Crystal record: Zr4AuCu (I422)

Zr4AuCu was derived from Zr4PtCu (I422; itself a constructed crystal) by replacing Pt by Au.

Method
r2SCAN: meta-GGA DFT (VASP), gave the structure
HSE06: hybrid DFT (VASP), at the r2SCAN geometry
PBEsol: plane-wave DFT (Quantum ESPRESSO), relaxed for itself
SevenNet-l3i5: machine-learned potential, relaxed for itself

Computing times, on virtual CPUs of a shared Intel Xeon server
Method | k-points | One run
r2SCAN (VASP) | 8×8×8 | not given
r2SCAN (GPAW) | 8×8×8 | 2 min on 8 CPUs
PBEsol (Quantum ESPRESSO) | 8×8×8 | not given
rSCAN (VASP) | 8×8×8 | not given
OFR2 (VASP) | 8×8×8 | not given
HSE06 (VASP) | 6×6×6 | not given
SevenNet-l3i5 | n/a | under 1 s on 1 CPU
One run is the wall time to compute the 6-atom cell from scratch, at fixed geometry with those k-points, plus any analysis of its bands, orbitals and charges, which differs between methods. HSE06 (VASP) takes its exact exchange from every second k-point along each axis.

HSE06 tends to make a metal's bands too wide and its moments too large, so a GGA is often nearer to measurement. The density of states is a broadened average over interpolated bands, and can be 20% or more from the value at the Fermi level itself.

Structure
The crystal is tetragonal (I422). Its primitive cell in POSCAR format:
Zr4AuCu
1.0
-2.6083 3.4046 -3.4046
-2.6083 -3.4046 3.4046
2.6083 3.4046 3.4046
Cu Zr Au
1 4 1
Direct
0.5 0.5 0
0.9057 0.4057 0.8115
0.4057 0.5943 0.5
0.5943 0.0943 0.1885
0.0943 0.9057 0.5
0 0 0

Properties
Formation energy (eV/atom): r2SCAN gives −0.270, PBEsol gives −0.271, SevenNet-l3i5 gives −0.236
Volume per atom (Å³): r2SCAN gives 20.16, PBEsol gives 19.48, SevenNet-l3i5 gives 20.59
Density of states at E_F (states/eV per atom): r2SCAN gives 1.25, HSE06 gives 0.92, PBEsol gives 1.31

It has no band gap in r2SCAN, and the states at the Fermi level are mainly Zr d. It has none in HSE06 either.

Stability
At 0 K, SevenNet-l3i5 finds almost no stiffness against one strain.